Relaxed structures from a DFT study of acetylacetone (enol) adsorbed on bare AlN(10-10)

They can include metastable forms and reference structures, such as a clean host or a free molecule. Learned potentials proposed many of the starting structures, and made any amorphous part.

A slab (Al48C5H8N48O2), relaxed in r2SCAN+rVV10 with the first 48 atoms held:
111
Lattice="10.556 0 0 -4.6852 8.7729 0 0 0 30" pbc="T T F"
N 8.3 0.931 5.001
N 0.482 2.393 5
N 3.22 3.856 5
N 5.958 5.318 5
N -1.861 6.78 5
N 0.877 8.242 5
Al 1.306 0.851 5.201
Al 4.044 2.313 5.201
Al 6.782 3.775 5.202
Al -1.037 5.237 5.201
Al 1.701 6.699 5.201
Al 4.439 8.161 5.201
Al 6.656 0.716 5.763
N 3.024 0.928 5.84
Al -1.162 2.178 5.763
N 5.762 2.39 5.841
Al 1.576 3.64 5.763
N -2.057 3.853 5.841
Al 4.313 5.102 5.763
N 0.681 5.315 5.84
Al -3.505 6.564 5.763
N 3.419 6.777 5.84
Al -0.767 8.026 5.763
N -4.399 8.239 5.84
N 6.92 0.221 7.64
N -0.898 1.683 7.64
N 1.84 3.146 7.64
N 4.577 4.608 7.64
N -3.241 6.07 7.64
N -0.503 7.532 7.64
Al -0.009 0.019 7.68
Al 2.728 1.482 7.68
Al 5.466 2.944 7.681
Al -2.352 4.406 7.681
Al 0.386 5.868 7.68
Al 3.123 7.33 7.68
Al 5.277 0.003 8.512
N 1.644 0.218 8.535
Al 8.015 1.465 8.512
N 4.381 1.681 8.535
Al 0.197 2.927 8.512
N 7.119 3.143 8.536
Al 2.934 4.389 8.512
N -0.699 4.605 8.535
Al 5.673 5.851 8.512
N 2.038 6.067 8.535
Al -2.146 7.314 8.512
N 4.777 7.529 8.535
Al 1.361 0.736 10.33
N 8.284 0.945 10.339
Al 4.111 2.193 10.339
N 0.464 2.408 10.319
Al 6.841 3.657 10.345
N 3.211 3.871 10.32
Al -0.978 5.127 10.341
N 5.951 5.345 10.326
Al 1.764 6.594 10.343
N -1.869 6.8 10.314
N 0.867 8.264 10.316
Al 4.503 8.048 10.357
Al 6.622 0.731 11.221
N 2.997 0.94 11.196
Al 9.368 2.212 11.18
N 5.75 2.41 11.211
Al 1.549 3.683 11.158
N -2.07 3.877 11.216
Al 4.292 5.142 11.173
N 0.67 5.341 11.201
Al -3.503 6.598 11.19
N 3.407 6.809 11.228
Al -0.774 8.049 11.196
N -4.392 8.274 11.252
Al 2.77 1.471 12.993
N -0.88 1.662 13.041
N 1.832 3.111 12.983
N 4.592 4.579 13.001
N -3.229 6.053 13.014
N -0.485 7.527 12.975
N 6.9 0.194 13.07
Al 5.484 2.902 13.073
Al 8.211 4.373 13.084
Al 0.412 5.863 13.065
Al 3.127 7.301 13.121
Al 5.864 8.754 13.093
Al 0.124 3.081 13.646
Al 2.876 4.476 13.639
Al 5.611 5.954 13.636
Al 7.938 1.575 13.668
N 4.364 1.685 13.812
N -0.7 4.623 13.845
N 2.056 6.014 13.849
Al -2.103 7.285 13.808
Al 5.192 0.073 13.887
N 1.699 0.195 13.926
N 7.124 3.128 13.855
N 4.797 7.502 13.871
H 3.444 1.551 15.229
C 1.936 0.273 15.442
O 0.311 8.296 15.606
O 2.617 1.439 15.804
C -1.997 7.718 15.847
H 0.092 1.232 15.956
H 5.858 8.24 16.001
C -0.619 7.558 16.1
C 0.632 0.316 16.223
H 0.635 5.886 16.38
H -2.613 7.054 16.45
C -0.136 6.42 16.939
H -0.933 5.741 17.23
H 0.853 0.364 17.289
H 0.334 6.839 17.833

A slab (Al48C5H8N48O2), relaxed in r2SCAN+rVV10 with the first 48 atoms held:
111
Lattice="10.556 0 0 -4.6852 8.7729 0 0 0 30" pbc="T T F"
N 8.3 0.931 5.001
N 0.482 2.393 5
N 3.22 3.856 5
N 5.958 5.318 5
N -1.861 6.78 5
N 0.877 8.242 5
Al 1.306 0.851 5.201
Al 4.044 2.313 5.201
Al 6.782 3.775 5.202
Al -1.037 5.237 5.201
Al 1.701 6.699 5.201
Al 4.439 8.161 5.201
Al 6.656 0.716 5.763
N 3.024 0.928 5.84
Al -1.162 2.178 5.763
N 5.762 2.39 5.841
Al 1.576 3.64 5.763
N -2.057 3.853 5.841
Al 4.313 5.102 5.763
N 0.681 5.315 5.84
Al -3.505 6.564 5.763
N 3.419 6.777 5.84
Al -0.767 8.026 5.763
N -4.399 8.239 5.84
N 6.92 0.221 7.64
N -0.898 1.683 7.64
N 1.84 3.146 7.64
N 4.577 4.608 7.64
N -3.241 6.07 7.64
N -0.503 7.532 7.64
Al -0.009 0.019 7.68
Al 2.728 1.482 7.68
Al 5.466 2.944 7.681
Al -2.352 4.406 7.681
Al 0.386 5.868 7.68
Al 3.123 7.33 7.68
Al 5.277 0.003 8.512
N 1.644 0.218 8.535
Al 8.015 1.465 8.512
N 4.381 1.681 8.535
Al 0.197 2.927 8.512
N 7.119 3.143 8.536
Al 2.934 4.389 8.512
N -0.699 4.605 8.535
Al 5.673 5.851 8.512
N 2.038 6.067 8.535
Al -2.146 7.314 8.512
N 4.777 7.529 8.535
Al 1.367 0.736 10.344
N 8.293 0.96 10.326
Al 4.101 2.199 10.346
N 0.474 2.408 10.315
Al 6.852 3.659 10.347
N 3.196 3.874 10.331
Al -0.979 5.128 10.333
N 5.953 5.335 10.316
Al 1.76 6.579 10.345
N -1.868 6.8 10.314
Al 4.501 8.053 10.342
N 0.86 8.254 10.328
Al 6.639 0.749 11.171
N 3.006 0.961 11.219
Al -1.153 2.203 11.204
N 5.751 2.413 11.209
Al 1.545 3.644 11.209
N -2.04 3.877 11.233
Al 4.296 5.137 11.164
N 0.653 5.319 11.232
Al -3.522 6.615 11.173
N 3.406 6.802 11.207
Al -0.804 8.065 11.193
N -4.42 8.274 11.214
N 6.936 0.198 13.017
N -0.876 1.697 13.028
N 1.81 3.121 13.045
Al 8.174 4.366 13.045
N 4.595 4.582 13
Al 0.449 5.878 13.035
N 7.327 6.036 12.958
N -0.491 7.502 13.015
Al 2.725 1.428 13.107
Al 5.479 2.909 13.078
Al 3.158 7.3 13.079
Al -4.657 8.769 13.103
Al 5.204 0.13 13.627
Al 2.883 4.479 13.635
Al 5.623 5.97 13.62
Al 7.964 1.584 13.652
N 4.384 1.671 13.85
N 7.123 3.124 13.84
N 2.074 6.034 13.823
Al -2.196 7.348 13.802
N 1.673 0.154 13.854
N 4.795 7.51 13.853
Al 0.198 2.914 13.958
N -0.7 4.673 14.012
C -0.932 5.059 15.403
O -1.934 6.272 15.368
O 0.234 2.559 15.685
H 0.732 6.471 15.694
C -1.566 3.972 16.226
C 0.24 5.638 16.192
H -1.916 6.699 16.233
C -0.917 2.799 16.342
H 0.987 4.858 16.34
H 9.032 0.759 16.518
H 8.043 4.146 16.717
C 9.144 1.647 17.154
H -0.124 5.931 17.181
H 8.198 1.87 17.644
H -0.667 1.379 17.908

A slab (Al48C5H8N48O2), relaxed in r2SCAN+rVV10 with the first 48 atoms held:
111
Lattice="10.556 0 0 -4.6852 8.7729 0 0 0 30" pbc="T T F"
N 8.3 0.931 5.001
N 0.482 2.393 5
N 3.22 3.856 5
N 5.958 5.318 5
N -1.861 6.78 5
N 0.877 8.242 5
Al 1.306 0.851 5.201
Al 4.044 2.313 5.201
Al 6.782 3.775 5.202
Al -1.037 5.237 5.201
Al 1.701 6.699 5.201
Al 4.439 8.161 5.201
Al 6.656 0.716 5.763
N 3.024 0.928 5.84
Al -1.162 2.178 5.763
N 5.762 2.39 5.841
Al 1.576 3.64 5.763
N -2.057 3.853 5.841
Al 4.313 5.102 5.763
N 0.681 5.315 5.84
Al -3.505 6.564 5.763
N 3.419 6.777 5.84
Al -0.767 8.026 5.763
N -4.399 8.239 5.84
N 6.92 0.221 7.64
N -0.898 1.683 7.64
N 1.84 3.146 7.64
N 4.577 4.608 7.64
N -3.241 6.07 7.64
N -0.503 7.532 7.64
Al -0.009 0.019 7.68
Al 2.728 1.482 7.68
Al 5.466 2.944 7.681
Al -2.352 4.406 7.681
Al 0.386 5.868 7.68
Al 3.123 7.33 7.68
Al 5.277 0.003 8.512
N 1.644 0.218 8.535
Al 8.015 1.465 8.512
N 4.381 1.681 8.535
Al 0.197 2.927 8.512
N 7.119 3.143 8.536
Al 2.934 4.389 8.512
N -0.699 4.605 8.535
Al 5.673 5.851 8.512
N 2.038 6.067 8.535
Al -2.146 7.314 8.512
N 4.777 7.529 8.535
N 8.298 0.954 10.319
Al 4.096 2.201 10.343
N 0.48 2.415 10.339
Al 6.84 3.664 10.341
N 3.207 3.876 10.316
Al -0.972 5.122 10.344
N 5.946 5.336 10.314
Al 1.763 6.577 10.339
N -1.879 6.801 10.326
Al 4.503 8.052 10.33
N 0.869 8.257 10.32
Al 1.365 0.734 10.357
Al 6.636 0.762 11.158
N 3.004 0.956 11.228
Al -1.176 2.218 11.18
N 5.746 2.414 11.201
Al 1.582 3.677 11.222
N -2.069 3.877 11.216
Al 4.298 5.12 11.196
N 0.672 5.335 11.211
Al 7.022 6.582 11.19
N 3.425 6.806 11.196
Al -0.788 8.066 11.173
N 6.124 8.252 11.252
N 6.954 0.208 12.983
N 9.666 1.657 13.041
N 4.572 4.59 12.974
N 7.323 6.051 13.015
Al 3.109 7.289 12.993
N -0.487 7.504 13
Al 2.751 1.462 13.121
Al 5.456 2.919 13.065
N 1.874 3.147 13.071
Al -2.328 4.382 13.083
Al 0.411 5.83 13.073
Al -4.664 8.769 13.093
Al 5.239 0.1 13.639
Al 7.928 1.611 13.645
Al -2.196 7.421 13.636
Al 0.149 3.053 13.669
N 4.416 1.636 13.849
N 7.105 3.154 13.844
Al 5.673 5.8 13.808
N 2.045 6.084 13.812
N 1.655 0.186 13.871
Al 2.924 4.499 13.888
N -0.689 4.593 13.855
N 4.766 7.47 13.926
H 2.669 6.774 15.229
C 4.569 7.316 15.443
O 3.491 4.355 15.606
C 5.255 5.952 15.847
O 3.221 7.399 15.804
H 9.485 0.61 15.957
H -4.233 8.485 16.002
C 4.622 4.718 16.099
C 5.259 8.423 16.224
H 5.316 2.746 16.377
H 6.149 6.095 16.449
C 5.301 3.684 16.936
H 6.309 3.969 17.227
H 5.096 8.265 17.29
H 4.693 3.524 17.831

A slab (Al48C5H8N48O2), relaxed in r2SCAN+rVV10 with the first 48 atoms held:
111
Lattice="10.556 0 0 -4.6852 8.7729 0 0 0 30" pbc="T T F"
N 8.3 0.931 5.001
N 0.482 2.393 5
N 3.22 3.856 5
N 5.958 5.318 5
N -1.861 6.78 5
N 0.877 8.242 5
Al 1.306 0.851 5.201
Al 4.044 2.313 5.201
Al 6.782 3.775 5.202
Al -1.037 5.237 5.201
Al 1.701 6.699 5.201
Al 4.439 8.161 5.201
Al 6.656 0.716 5.763
N 3.024 0.928 5.84
Al -1.162 2.178 5.763
N 5.762 2.39 5.841
Al 1.576 3.64 5.763
N -2.057 3.853 5.841
Al 4.313 5.102 5.763
N 0.681 5.315 5.84
Al -3.505 6.564 5.763
N 3.419 6.777 5.84
Al -0.767 8.026 5.763
N -4.399 8.239 5.84
N 6.92 0.221 7.64
N -0.898 1.683 7.64
N 1.84 3.146 7.64
N 4.577 4.608 7.64
N -3.241 6.07 7.64
N -0.503 7.532 7.64
Al -0.009 0.019 7.68
Al 2.728 1.482 7.68
Al 5.466 2.944 7.681
Al -2.352 4.406 7.681
Al 0.386 5.868 7.68
Al 3.123 7.33 7.68
Al 5.277 0.003 8.512
N 1.644 0.218 8.535
Al 8.015 1.465 8.512
N 4.381 1.681 8.535
Al 0.197 2.927 8.512
N 7.119 3.143 8.536
Al 2.934 4.389 8.512
N -0.699 4.605 8.535
Al 5.673 5.851 8.512
N 2.038 6.067 8.535
Al -2.146 7.314 8.512
N 4.777 7.529 8.535
Al 1.371 0.728 10.343
N 8.281 0.945 10.319
Al 4.112 2.203 10.346
N 0.477 2.414 10.319
Al 6.841 3.666 10.347
N 3.224 3.886 10.326
Al -0.985 5.135 10.336
N 5.959 5.34 10.321
Al 1.761 6.583 10.344
N -1.877 6.798 10.317
Al 4.499 8.036 10.345
N 0.852 8.252 10.326
Al 6.624 0.745 11.172
N 3.015 0.959 11.21
Al 9.373 2.204 11.153
N 5.752 2.419 11.226
Al 1.573 3.675 11.157
N -2.053 3.879 11.229
Al 4.326 5.146 11.209
N 0.655 5.327 11.236
Al -3.523 6.603 11.219
N 3.397 6.793 11.217
Al -0.81 8.052 11.197
N 6.14 8.266 11.197
N 6.912 0.181 13.003
N 9.66 1.654 12.976
N 1.873 3.142 12.996
N 4.619 4.609 13.039
N -3.226 6.072 13.013
N -0.525 7.502 13.03
Al 2.751 1.438 13.073
Al 5.484 2.924 13.116
Al 8.145 4.387 13.051
Al 0.433 5.888 13.057
Al 3.157 7.293 13.089
Al 5.878 8.733 13.061
Al 5.195 0.113 13.643
Al 7.953 1.546 13.628
Al 0.197 2.925 13.62
Al 2.906 4.518 13.642
N 1.622 0.255 13.84
N 4.774 7.535 13.843
N 4.386 1.664 13.872
N 7.154 3.097 13.857
N -0.664 4.534 13.892
N 2.045 6.044 13.883
Al 5.656 5.959 13.883
Al -2.232 7.421 13.87
H -0.839 4.827 14.854
O 6.049 5.6 15.618
O -1.972 6.863 15.582
H 3.291 0.44 16.629
H 3.842 6.613 16.632
C 5.906 6.273 16.688
C -2.41 7.376 16.678
C -3.645 7.078 17.248
C 4.565 6.191 17.34
C -1.503 8.371 17.325
H -0.511 7.931 17.449
H 4.298 5.142 17.483
H -3.884 7.574 18.178
H 4.51 6.723 18.288
H -1.873 8.731 18.282

A slab (Al48C5H8N48O2), relaxed in r2SCAN+rVV10 with the first 48 atoms held:
111
Lattice="10.556 0 0 -4.6852 8.7729 0 0 0 30" pbc="T T F"
N 8.3 0.931 5.001
N 0.482 2.393 5
N 3.22 3.856 5
N 5.958 5.318 5
N -1.861 6.78 5
N 0.877 8.242 5
Al 1.306 0.851 5.201
Al 4.044 2.313 5.201
Al 6.782 3.775 5.202
Al -1.037 5.237 5.201
Al 1.701 6.699 5.201
Al 4.439 8.161 5.201
Al 6.656 0.716 5.763
N 3.024 0.928 5.84
Al -1.162 2.178 5.763
N 5.762 2.39 5.841
Al 1.576 3.64 5.763
N -2.057 3.853 5.841
Al 4.313 5.102 5.763
N 0.681 5.315 5.84
Al -3.505 6.564 5.763
N 3.419 6.777 5.84
Al -0.767 8.026 5.763
N -4.399 8.239 5.84
N 6.92 0.221 7.64
N -0.898 1.683 7.64
N 1.84 3.146 7.64
N 4.577 4.608 7.64
N -3.241 6.07 7.64
N -0.503 7.532 7.64
Al -0.009 0.019 7.68
Al 2.728 1.482 7.68
Al 5.466 2.944 7.681
Al -2.352 4.406 7.681
Al 0.386 5.868 7.68
Al 3.123 7.33 7.68
Al 5.277 0.003 8.512
N 1.644 0.218 8.535
Al 8.015 1.465 8.512
N 4.381 1.681 8.535
Al 0.197 2.927 8.512
N 7.119 3.143 8.536
Al 2.934 4.389 8.512
N -0.699 4.605 8.535
Al 5.673 5.851 8.512
N 2.038 6.067 8.535
Al -2.146 7.314 8.512
N 4.777 7.529 8.535
Al 1.367 0.736 10.334
N 8.28 0.945 10.33
Al 4.111 2.19 10.346
N 0.466 2.41 10.321
Al 6.838 3.659 10.344
N 3.213 3.871 10.323
Al -0.976 5.131 10.341
N 5.954 5.346 10.325
Al 1.762 6.594 10.344
N -1.865 6.804 10.318
Al 4.497 8.046 10.345
N 0.863 8.262 10.319
Al 6.617 0.736 11.214
N 2.998 0.943 11.211
Al 9.362 2.212 11.165
N 5.749 2.416 11.217
Al 1.555 3.681 11.16
N -2.071 3.879 11.212
Al 4.3 5.141 11.173
N 0.671 5.341 11.21
Al -3.499 6.601 11.192
N 3.409 6.805 11.224
Al -0.774 8.052 11.217
N -4.403 8.268 11.229
N 6.905 0.202 13.042
Al 2.797 1.465 13.028
N -0.886 1.659 13.023
N 1.839 3.105 12.999
N 4.601 4.588 13.004
N -3.224 6.078 13.017
N -0.492 7.541 13.009
Al 5.479 2.899 13.095
Al 8.203 4.391 13.071
Al 0.405 5.875 13.077
Al 3.123 7.307 13.102
Al 5.838 8.743 13.05
Al 7.932 1.581 13.65
Al 0.111 3.088 13.594
Al 2.884 4.48 13.634
Al 5.618 5.97 13.642
N -0.705 4.62 13.836
Al 5.208 0.089 13.908
N 1.661 0.185 13.862
N 4.37 1.688 13.854
N 7.132 3.139 13.865
N 2.061 6.019 13.85
Al -2.103 7.301 13.881
N 4.784 7.513 13.884
H 1.555 0.441 14.845
O -1.882 7.002 15.619
O 0.705 8.311 15.606
H 8.164 4.455 16.128
H 3.08 7.324 16.139
C -1.25 6.208 16.413
C 0.985 7.356 16.399
C 0.074 6.37 16.807
C -2.062 5.083 16.963
C 2.367 7.365 16.968
H 7.598 5.489 17.44
H 0.454 5.635 17.502
H 2.524 8.311 17.492
H -1.512 4.478 17.681
H 2.549 6.539 17.651

The free adsorbate (C5H8O2), relaxed in r2SCAN+rVV10:
15
C5H8O2
C -0.567 -2.471 0.577
C 0.19 -1.186 0.316
O 1.41 -1.158 0.413
C -0.653 -0.05 -0.045
C -0.223 1.199 -0.323
C 1.179 1.686 -0.323
O -1.165 2.121 -0.639
H 0.129 -3.261 0.847
H -1.13 -2.763 -0.313
H -1.295 -2.325 1.378
H -1.722 -0.22 -0.095
H 1.439 2.067 -1.315
H 1.283 2.512 0.388
H 1.859 0.884 -0.052
H -0.735 2.965 -0.812
